Relaxed point defects in Ta2Nb3C4 (C2/m)

Each is one defect in a periodic cell, named by the atoms that it adds and removes. Nearby atoms may have rearranged, and its site needn't be the most stable one. Unless it was free, the lattice is the bulk crystal's, which may come from another functional.

O in place of one C atom (C31Nb24OTa16), relaxed in r2SCAN:
72
Lattice="3.8623 -6.3279 -6.6836 -3.8623 -6.3279 6.6836 -2.698 0 -13.3721" pbc="T T T"
Nb 0.199 -6.326 -14.684
C -1.25 -7.913 -14.041
C -1.25 -4.739 -14.041
Nb -2.686 -9.494 -13.381
Nb -2.686 -3.158 -13.381
C 1.073 -6.326 -12.697
Nb -0.37 -7.912 -12.071
Nb -0.37 -4.74 -12.071
C -1.789 -9.507 -11.337
C -1.791 -6.326 -11.339
C -1.79 -3.145 -11.337
Ta -3.128 -11.085 -10.752
Ta -3.108 -7.908 -10.758
Ta -3.108 -4.744 -10.758
Ta -3.128 -1.567 -10.752
Ta 2.081 -6.326 -10.747
Ta -0.925 -9.503 -9.316
Ta -0.92 -6.326 -9.295
Ta -0.925 -3.149 -9.316
C -2.24 -11.07 -8.728
C -2.237 -7.9 -8.719
C 2.965 -6.326 -8.724
C -2.237 -4.753 -8.719
C -2.24 -1.582 -8.728
Nb -3.811 -6.326 -8.293
Nb -3.662 -9.462 -7.972
Nb 1.551 -7.907 -7.976
Nb 1.551 -4.745 -7.976
Nb -3.662 -3.19 -7.972
C 0.087 -6.326 -7.353
C 0.094 -9.485 -7.345
C -5.093 -7.897 -7.329
C -5.093 -4.755 -7.329
C 0.094 -3.167 -7.345
Nb -1.351 -11.079 -6.672
Nb -1.269 -7.971 -6.713
Nb -6.513 -6.326 -6.69
Nb -1.268 -4.681 -6.713
Nb -1.351 -1.572 -6.672
O -2.803 -6.326 -6.093
C -2.784 -9.467 -6.014
C 2.427 -7.905 -6.008
C 2.427 -4.747 -6.008
C -2.784 -3.185 -6.014
Nb 0.971 -9.49 -5.352
Nb 0.949 -6.326 -5.371
Nb 0.971 -3.162 -5.352
Nb -4.247 -7.941 -5.282
Nb -4.246 -4.711 -5.282
C -0.451 -11.076 -4.634
C -0.457 -7.903 -4.643
C -5.645 -6.326 -4.641
C -0.457 -4.749 -4.643
C -0.451 -1.576 -4.634
Ta -1.782 -9.473 -4.067
Ta -1.782 -3.179 -4.067
Ta -1.77 -6.326 -4.012
Ta 0.417 -11.072 -2.624
Ta 0.431 -7.915 -2.62
Ta -4.759 -6.326 -2.616
Ta 0.431 -4.737 -2.62
Ta 0.416 -1.58 -2.624
C -0.9 -9.482 -2.036
C -0.911 -6.326 -2.047
C -0.9 -3.17 -2.036
Nb -2.331 -7.932 -1.295
Nb -2.331 -4.72 -1.295
C -3.767 -6.326 -0.662
Nb -0.003 -6.326 -0.02
C -1.439 -7.905 0.675
C -1.439 -4.747 0.675
Nb -2.889 -6.326 1.312

One interstitial He atom (C32HeNb24Ta16), relaxed in r2SCAN with the lattice free:
73
Lattice="3.9065 -6.329 -6.716 7.813 0 -13.4319 10.4785 0 -0.0317" pbc="T T T"
C 15.528 -6.314 -19.516
Nb 19.295 -6.304 -18.878
C 12.635 -6.312 -18.131
C 17.868 -4.729 -18.141
Ta 16.531 -6.314 -17.568
Ta 11.326 -4.718 -17.557
Ta 13.51 -6.314 -16.103
Ta 18.714 -4.718 -16.113
Ta 13.52 -3.153 -16.088
C 17.405 -6.312 -15.539
C 12.172 -4.729 -15.53
C 17.347 -3.171 -15.519
Nb 10.746 -6.304 -14.793
Nb 15.975 -4.733 -14.802
Nb 15.935 -1.564 -14.759
Nb 10.758 -3.169 -14.74
C 14.512 -6.314 -14.155
C 9.279 -1.564 -14.169
C 9.28 -4.721 -14.141
C 14.51 -3.153 -14.132
Nb 18.315 -6.308 -13.511
Nb 13.067 -4.728 -13.477
Nb 13.067 -1.564 -13.476
Nb 7.819 -3.149 -13.443
C 11.624 -6.304 -12.822
C 16.854 -4.735 -12.814
C 11.622 -3.142 -12.8
C 16.844 -1.564 -12.798
Nb 15.376 -6.286 -12.216
Nb 10.159 -4.723 -12.153
Nb 15.388 -3.153 -12.162
Nb 10.15 -1.564 -12.152
C 8.787 -6.285 -11.436
C 13.962 -4.728 -11.425
C 8.729 -3.144 -11.415
C 13.967 -1.564 -11.428
Ta 12.614 -6.304 -10.867
Ta 12.624 -3.142 -10.852
Ta 7.42 -4.739 -10.841
Ta 7.406 -1.564 -10.837
Ta 9.613 -6.304 -9.372
Ta 14.808 -4.739 -9.397
Ta 9.603 -3.142 -9.387
Ta 14.822 -1.564 -9.401
C 13.441 -6.286 -8.803
C 8.266 -4.728 -8.814
C 13.499 -3.144 -8.824
C 8.26 -1.564 -8.81
Nb 12.069 -4.723 -8.085
Nb 6.84 -3.153 -8.076
Nb 12.078 -1.564 -8.087
Nb 6.852 -6.286 -8.022
C 10.603 -6.304 -7.416
C 5.373 -4.735 -7.425
C 10.606 -3.142 -7.438
C 5.383 -1.564 -7.441
Nb 9.161 -4.728 -6.761
Nb 14.409 -3.149 -6.795
Nb 9.161 -1.564 -6.762
Nb 3.912 -6.308 -6.727
C 12.948 -4.721 -6.098
C 7.718 -3.153 -6.106
C 12.949 -1.564 -6.07
Nb 11.47 -3.169 -5.498
Nb 6.292 -1.564 -5.48
Nb 6.253 -4.733 -5.437
C 4.88 -3.172 -4.72
C 10.086 -1.564 -4.697
Ta 8.708 -3.153 -4.151
Ta 3.682 -1.565 -4.194
He 12.447 -1.545 -3.419
Ta 10.733 -1.565 -2.613
C 4.329 -1.564 -2.11

One interstitial H atom (C32HNb24Ta16), relaxed in r2SCAN with the lattice free:
73
Lattice="3.8544 6.3287 -6.6825 -7.7087 0 13.365 10.4142 0 0.0124" pbc="T T T"
C 9.954 4.75 -4.633
Ta 3.426 4.747 -4.066
Ta 5.635 3.164 -2.623
Ta 10.843 4.747 -2.617
C 4.316 4.75 -2.05
C 9.52 3.173 -2.042
Nb 8.102 1.588 -1.308
Nb 2.891 3.174 -1.308
Nb 8.097 4.754 -1.304
C 1.44 1.587 -0.666
C 6.648 3.168 -0.667
C 1.44 4.749 -0.672
Nb 10.409 0.004 0.015
Nb 5.203 1.586 0.004
Nb 10.415 3.169 0.006
Nb 5.212 4.751 -0.004
C 3.77 0.004 0.668
C 8.975 1.588 0.671
C 3.767 3.169 0.666
C 8.975 4.75 0.665
Nb 7.522 0.004 1.304
Nb 2.318 1.583 1.304
Nb 7.524 3.163 1.307
Nb 2.313 4.749 1.307
C 0.892 0.004 2.043
C 6.1 1.587 2.049
C 0.895 3.164 2.042
C 6.096 4.752 2.048
Ta 4.782 0.004 2.622
Ta -0.428 1.59 2.617
Ta 4.78 3.173 2.622
Ta -0.436 4.757 2.619
Ta 1.779 0.004 4.06
Ta 6.989 1.59 4.065
Ta 1.781 3.173 4.06
Ta 6.997 4.757 4.063
C 5.669 0.004 4.639
C 0.461 1.587 4.633
C 5.666 3.164 4.64
C 0.465 4.752 4.634
Nb -0.962 0.004 5.378
Nb 4.243 1.583 5.378
Nb -0.964 3.163 5.375
Nb 4.247 4.749 5.375
C 2.791 0.004 6.014
C -2.414 1.588 6.011
C 2.794 3.169 6.016
C -2.414 4.75 6.016
Nb 6.566 0.004 6.68
Nb 1.358 1.586 6.678
Nb 6.56 3.169 6.688
Nb 1.349 4.751 6.686
C 5.12 1.587 7.348
C -0.088 3.168 7.349
C -0.089 0.004 7.35
C 5.121 4.749 7.354
Nb 3.676 0.004 8.009
Nb -1.541 1.588 7.99
Nb 3.67 3.174 7.99
Nb -1.536 4.754 7.986
C -2.965 0.004 8.725
C 2.241 1.585 8.731
C -2.959 3.173 8.724
Ta 0.916 0.004 9.304
Ta -4.291 1.58 9.301
Ta 0.926 3.164 9.305
H 4.633 0.004 10.03
Ta -2.064 0.004 10.743
Ta 3.143 1.58 10.746
C 1.817 0.004 11.322
C -3.389 1.585 11.316
Nb -4.824 0.004 12.038
C -1.059 0.004 12.697

One interstitial N atom (C32NNb24Ta16), relaxed in r2SCAN with the lattice free:
73
Lattice="3.852 6.3274 -6.6856 -7.7041 0 13.3713 10.4238 0 0.0216" pbc="T T T"
Nb 3.86 6.324 -6.671
C 7.659 6.324 -5.978
Nb 11.408 6.324 -5.37
C 9.984 4.737 -4.62
C 4.758 6.324 -4.638
Ta 3.45 4.732 -4.067
Ta 8.662 6.324 -4.064
Ta 5.654 3.155 -2.619
Ta 10.858 4.732 -2.602
Ta 5.646 6.324 -2.606
C 9.544 3.162 -2.028
C 4.324 4.737 -2.049
C 9.55 6.324 -2.032
Nb 8.135 1.591 -1.3
Nb 2.921 3.169 -1.277
Nb 8.121 4.741 -1.314
Nb 2.9 6.324 -1.3
C 1.466 1.572 -0.668
C 6.668 3.155 -0.672
C 1.454 4.735 -0.67
C 6.649 6.324 -0.692
Nb 5.224 1.576 0.022
Nb 0.016 3.16 -0.003
Nb 5.233 4.744 -0.006
Nb 0.024 6.324 -0.02
C 9.002 1.585 0.686
C 3.788 3.165 0.689
C 8.99 4.748 0.685
C 3.781 6.324 0.671
Nb 2.335 1.58 1.331
Nb 7.536 3.152 1.293
Nb 2.321 4.729 1.317
Nb 7.521 6.324 1.28
C 0.912 3.158 2.044
C 0.91 6.324 2.047
C 6.132 1.583 2.065
C 6.13 4.747 2.053
Ta -0.402 1.588 2.618
Ta 4.803 3.165 2.635
Ta -0.434 4.778 2.634
Ta 4.782 6.324 2.623
N -1.91 6.324 3.34
Ta 7.006 1.588 4.084
Ta 1.802 3.165 4.067
Ta 7.039 4.778 4.068
Ta 1.823 6.324 4.079
C 0.472 1.583 4.637
C 0.474 4.747 4.649
C 5.692 3.158 4.658
C 5.694 6.324 4.655
Nb 4.269 1.58 5.371
Nb -0.931 3.152 5.409
Nb 4.283 4.729 5.385
Nb -0.916 6.324 5.422
C -2.398 1.585 6.016
C 2.816 3.165 6.013
C -2.386 4.749 6.017
C 2.823 6.324 6.031
Nb 1.381 1.576 6.68
Nb -3.836 3.16 6.683
Nb 1.372 4.744 6.708
C 5.138 1.572 7.37
C -0.064 3.155 7.374
C 5.15 4.735 7.372
Nb -1.531 1.591 8.002
Nb 3.684 3.169 7.979
Nb -1.517 4.741 8.016
C 2.278 1.574 8.738
C -2.94 3.162 8.73
Ta -4.286 1.542 9.32
Ta 0.951 3.155 9.321
Ta 3.187 1.542 10.754
C -3.378 1.574 11.335

One interstitial O atom (C32Nb24OTa16), relaxed in r2SCAN with the lattice free:
73
Lattice="3.8595 6.3303 -6.6917 -7.719 0 13.3833 10.4331 0 0.0153" pbc="T T T"
C 7.662 6.312 -5.979
Nb 11.411 6.312 -5.359
C 9.989 4.727 -4.624
C 4.758 6.312 -4.639
Ta 3.444 4.733 -4.063
Ta 8.652 6.312 -4.063
Ta 5.657 3.155 -2.609
Ta 10.861 4.733 -2.603
Ta 5.654 6.312 -2.604
C 9.537 3.151 -2.027
C 4.317 4.727 -2.042
C 9.548 6.312 -2.027
Nb 8.125 1.568 -1.288
Nb 2.915 3.144 -1.277
Nb 8.128 4.715 -1.324
Nb 2.895 6.312 -1.308
C 1.458 1.556 -0.674
C 6.665 3.146 -0.666
C 1.448 4.725 -0.667
C 6.644 6.312 -0.687
Nb 5.238 1.568 0.019
Nb 0.007 3.147 0.005
Nb 5.208 4.726 0.006
Nb 0.002 6.312 0.002
C 8.998 1.569 0.692
C 3.781 3.149 0.691
C 8.988 4.738 0.699
C 3.777 6.312 0.673
Nb 7.497 6.312 1.218
Nb 2.318 1.579 1.35
Nb 7.532 3.15 1.302
Nb 2.322 4.726 1.313
C 6.129 1.568 2.067
C 0.91 3.144 2.053
C 6.135 4.735 2.061
C 0.906 6.312 2.056
Ta -0.415 1.562 2.629
Ta 4.79 3.14 2.634
Ta -0.39 4.715 2.624
Ta 4.792 6.312 2.626
O -1.923 6.312 3.351
Ta 7.002 1.562 4.088
Ta 1.797 3.14 4.083
Ta 6.977 4.715 4.093
Ta 1.794 6.312 4.091
C 0.457 1.568 4.65
C 5.677 3.144 4.664
C 0.452 4.735 4.656
C 5.681 6.312 4.66
Nb 4.268 1.579 5.367
Nb -0.945 3.15 5.415
Nb 4.265 4.726 5.404
Nb -0.91 6.312 5.499
C -2.412 1.569 6.025
C 2.805 3.149 6.026
C -2.402 4.738 6.018
C 2.81 6.312 6.044
Nb 1.349 1.568 6.698
Nb -3.853 3.147 6.697
Nb 1.378 4.726 6.711
Nb -3.848 6.312 6.699
C 5.129 1.556 7.391
C -0.078 3.146 7.383
C 5.139 4.725 7.384
Nb -1.538 1.568 8.005
Nb 3.672 3.144 7.994
Nb -1.541 4.715 8.041
C -2.95 3.151 8.744
C 2.276 1.56 8.753
Ta -4.249 1.579 9.315
Ta 0.93 3.155 9.326
Ta 3.117 1.579 10.785
C -3.408 1.56 11.347

One interstitial Ni atom (C32Nb24NiTa16), relaxed in r2SCAN with the lattice free:
73
Lattice="3.8982 6.3388 -6.7257 -7.7964 0 13.4514 10.4813 0 -0.0172" pbc="T T T"
C 10.044 4.76 -4.682
Ta 3.475 4.756 -4.111
Ta 10.904 4.756 -2.652
Ta 5.684 3.19 -2.648
C 9.541 3.206 -2.072
C 4.335 4.76 -2.082
Nb 8.132 1.594 -1.313
Nb 2.921 3.174 -1.322
Nb 8.141 4.765 -1.345
C 1.448 1.597 -0.663
C 6.683 3.186 -0.685
C 1.455 4.756 -0.691
Nb 10.477 0.007 -0.018
Nb 5.26 1.596 -0.008
Nb 10.481 3.177 -0.028
Nb 5.221 4.757 -0.03
C 3.798 3.167 0.647
C 9.032 4.757 0.626
C 3.814 0.007 0.69
C 9.026 1.597 0.653
Nb 7.571 0.007 1.303
Nb 2.339 1.588 1.307
Nb 7.559 3.179 1.284
Nb 2.348 4.759 1.276
C 0.899 0.007 2.037
C 6.145 1.593 2.044
C 0.939 3.147 2.034
C 6.113 4.753 2.033
Ta 4.823 0.007 2.624
Ta -0.423 1.597 2.614
Ta 4.797 3.163 2.61
Ta -0.364 4.732 2.585
Ta 1.759 0.007 4.064
Ta 7.005 1.597 4.073
Ta 1.786 3.163 4.078
Ta 6.947 4.732 4.103
C 0.437 1.593 4.644
C 5.683 0.007 4.65
C 5.643 3.147 4.654
C 0.47 4.753 4.654
Nb -0.988 0.007 5.384
Nb 4.243 1.588 5.381
Nb -0.977 3.179 5.404
Nb 4.234 4.759 5.412
C 2.769 0.007 5.998
C -2.444 1.597 6.035
C 2.785 3.167 6.041
C -2.45 4.757 6.062
Nb 6.587 0.007 6.689
Nb 1.323 1.596 6.696
Nb 6.583 3.177 6.698
Nb 1.362 4.757 6.717
C -0.112 0.007 7.367
C 5.134 1.597 7.351
C -0.101 3.186 7.373
C 5.128 4.756 7.379
Nb 3.635 0.007 7.959
Nb -1.55 1.594 8.001
Nb 3.661 3.174 8.009
Nb -1.559 4.765 8.033
C -2.961 0.007 8.76
C 2.214 1.6 8.759
C -2.959 3.206 8.759
Ta 0.896 0.007 9.332
Ta -4.262 1.621 9.31
Ta 0.898 3.19 9.336
Ni 4.634 0.007 10.061
Ta -2.11 0.007 10.807
Ta 3.048 1.621 10.829
C 1.747 0.007 11.38
C -3.428 1.6 11.38
Nb -4.849 0.007 12.18
C -1.102 0.007 12.772

One interstitial Al atom (AlC32Nb24Ta16), relaxed in r2SCAN with the lattice free:
73
Lattice="3.879 6.3641 -6.7319 -7.7579 0 13.4637 10.4644 0 0.003" pbc="T T T"
Nb 11.495 6.344 -5.448
C 10.055 4.782 -4.7
Ta 3.505 4.782 -4.122
Ta 5.688 3.168 -2.661
Ta 10.916 4.782 -2.664
C 9.614 3.181 -2.097
C 4.367 4.782 -2.106
Nb 8.184 1.597 -1.373
Nb 2.93 3.195 -1.352
Nb 8.17 4.782 -1.322
C 1.496 1.595 -0.709
C 6.721 3.167 -0.722
C 1.463 4.782 -0.738
Nb 5.246 4.782 -0.162
Nb 0.018 0.025 0.03
Nb 5.269 1.608 -0.031
Nb 0.052 3.198 -0.049
C 9.099 1.549 0.625
C 3.807 3.189 0.634
C 9.055 4.782 0.63
C 3.833 0.02 0.659
Nb 7.699 2.976 1.212
Nb 2.354 1.58 1.259
Nb 2.361 4.782 1.312
C 0.952 0.009 2.047
C 6.181 1.568 2.022
C 0.92 3.203 2.026
C 0.92 6.361 2.026
Al 6.34 4.782 2.051
Ta 4.864 0.022 2.607
Ta -0.364 1.602 2.628
Ta -0.45 4.782 2.598
Ta 4.67 3.123 2.672
C 3.312 4.782 3.343
Ta 1.809 0.033 4.071
Ta 7.057 1.624 4.065
Ta 1.844 3.253 4.055
Ta 1.844 6.311 4.055
Ta 7.139 4.782 4.309
C 5.735 0.019 4.635
C 0.487 1.59 4.652
C 5.735 3.185 4.676
C 0.488 4.782 4.656
Nb -0.949 0.006 5.38
Nb 4.305 1.604 5.359
Nb -0.89 3.167 5.401
Nb 4.314 4.782 5.362
C 2.842 0.034 6.01
C -2.383 1.605 6.023
C 2.841 3.205 6.041
C 2.841 6.359 6.041
C -2.346 4.782 6.11
Nb -3.827 0.002 6.683
Nb 1.39 1.592 6.701
Nb 1.379 4.782 6.735
Nb -3.861 3.176 6.762
C -0.072 0.011 7.366
C 5.22 1.651 7.357
C -0.046 3.181 7.39
C 5.204 4.782 7.4
Nb 3.82 0.224 7.944
Nb -1.525 1.62 7.991
Nb 3.737 3.221 8.016
Nb -1.491 4.782 8.044
C 2.302 1.632 8.754
C -2.927 3.191 8.779
Ta 0.985 3.178 9.339
Ta 0.791 0.078 9.404
Ta -4.243 1.598 9.36
Ta 3.178 1.576 10.797
C 1.856 0.015 11.407
C -3.392 1.61 11.384
Nb -4.769 0.033 12.133

One interstitial P atom (C32Nb24PTa16), relaxed in r2SCAN with the lattice free:
73
Lattice="3.901 6.3438 -6.7356 -7.8021 0 13.4712 10.5009 0 -0.0103" pbc="T T T"
C 10.074 4.752 -4.676
Ta 3.495 4.754 -4.12
Ta 5.688 3.183 -2.644
Ta 10.908 4.754 -2.639
C 9.551 3.216 -2.053
C 4.328 4.752 -2.083
Nb 8.156 4.763 -1.362
Nb 8.157 1.595 -1.312
Nb 2.935 3.174 -1.291
C 1.456 1.581 -0.665
C 6.696 3.176 -0.688
C 1.456 4.745 -0.691
Nb 10.488 0 0.009
Nb 5.264 1.586 0.009
Nb 10.501 3.172 -0.017
Nb 5.238 4.758 -0.032
C 9.046 4.764 0.642
C 3.85 0 0.748
C 9.046 1.599 0.667
C 3.806 3.168 0.665
Nb 7.596 0 1.312
Nb 2.346 1.581 1.339
Nb 7.567 3.17 1.267
Nb 2.345 4.749 1.289
C 0.902 0 2.039
C 0.951 3.128 2.029
C 6.138 4.759 2.036
C 6.173 1.592 2.06
Ta 4.846 0 2.628
Ta -0.406 1.59 2.615
Ta 4.814 3.161 2.62
Ta -0.322 4.746 2.59
Ta 1.755 0 4.084
Ta 7.007 1.59 4.097
Ta 1.787 3.161 4.092
Ta 6.923 4.746 4.122
C 5.699 0 4.673
C 0.427 1.592 4.652
C 5.65 3.128 4.683
C 0.463 4.759 4.676
Nb -0.995 0 5.4
Nb 4.255 1.581 5.374
Nb -0.966 3.17 5.445
Nb 4.256 4.749 5.424
C 2.751 0 5.964
C -2.445 1.599 6.045
C 2.795 3.168 6.047
C -2.445 4.764 6.071
Nb 6.614 0 6.693
Nb 1.337 1.586 6.703
Nb 6.6 3.172 6.719
Nb 1.363 4.758 6.744
C -0.109 0 7.375
C 5.145 1.581 7.377
C -0.095 3.176 7.401
C 5.145 4.745 7.403
Nb 3.605 0 7.9
Nb -1.556 1.595 8.024
Nb 3.666 3.174 8.003
Nb -1.555 4.763 8.074
C -2.941 0 8.769
C 2.237 1.585 8.772
C -2.95 3.216 8.765
Ta 0.879 0 9.339
Ta -4.223 1.599 9.326
Ta 0.913 3.183 9.356
P 4.65 0 10.087
Ta -2.08 0 10.844
Ta 3.022 1.599 10.858
C 1.74 0 11.415
C -3.438 1.585 11.412
Nb -4.806 0 12.284
C -1.093 0 12.808

One interstitial F atom (C32FNb24Ta16), relaxed in r2SCAN with the lattice free:
73
Lattice="3.868 6.3247 -6.696 -7.7443 0.0119 13.3984 10.4629 -0.0069 0.0128" pbc="T T T"
C 7.628 6.297 -5.999
Nb 11.405 6.295 -5.382
C 10.001 4.692 -4.62
C 4.78 6.314 -4.64
Ta 3.411 4.624 -3.995
Ta 8.699 6.279 -4.01
Ta 5.703 3.098 -2.582
Ta 10.923 4.614 -2.578
Ta 5.626 6.274 -2.572
C 9.566 3.105 -1.995
C 4.324 4.692 -1.992
C 9.555 6.3 -1.997
Nb 2.987 3.245 -1.357
Nb 8.186 1.529 -1.264
Nb 8.134 4.722 -1.299
Nb 2.888 6.315 -1.227
C 6.682 3.12 -0.626
C 1.444 4.672 -0.621
C 6.666 6.291 -0.645
F 1.556 1.558 -0.349
Nb 0.002 6.305 0.029
Nb 5.171 1.543 0.057
Nb 10.321 3.244 0.127
Nb 5.233 4.716 0.075
C 9.038 1.536 0.718
C 3.775 3.109 0.73
C 8.998 4.723 0.72
C 3.774 6.293 0.725
Nb 7.555 3.123 1.338
Nb 2.329 4.669 1.339
Nb 7.57 6.25 1.31
Nb 2.545 1.54 1.781
C 6.153 1.541 2.099
C 0.901 3.117 2.068
C 6.146 4.723 2.09
C 0.903 6.286 2.08
Ta -0.406 1.535 2.643
Ta 4.841 3.136 2.679
Ta -0.415 4.747 2.68
Ta 4.773 6.273 2.67
Ta 7.004 1.535 4.126
Ta 1.751 3.132 4.122
Ta 7.015 4.768 4.129
Ta 1.806 6.314 4.11
C 0.432 1.544 4.703
C 5.7 3.131 4.696
C 0.445 4.727 4.698
C 5.682 6.299 4.711
Nb -0.913 6.184 5.345
Nb 4.228 1.556 5.398
Nb 4.233 4.691 5.381
Nb -0.995 3.131 5.451
C 2.779 3.125 6.042
C -2.433 1.546 6.063
C -2.435 4.751 6.063
C 2.797 6.305 6.062
Nb 1.361 1.556 6.737
Nb -3.861 3.12 6.708
Nb 1.362 4.702 6.742
Nb 6.454 6.172 6.811
C 5.13 1.552 7.393
C -0.109 3.136 7.41
C 5.126 4.71 7.4
Nb -1.566 4.766 8.03
Nb -1.568 1.538 8.063
Nb 3.707 3.172 8.055
C 2.247 1.558 8.774
C -2.975 3.127 8.789
Ta -4.363 1.587 9.399
Ta 0.871 3.156 9.364
C -5.827 3.116 10.089
Ta 3.122 1.587 10.625
C -3.442 1.546 11.407
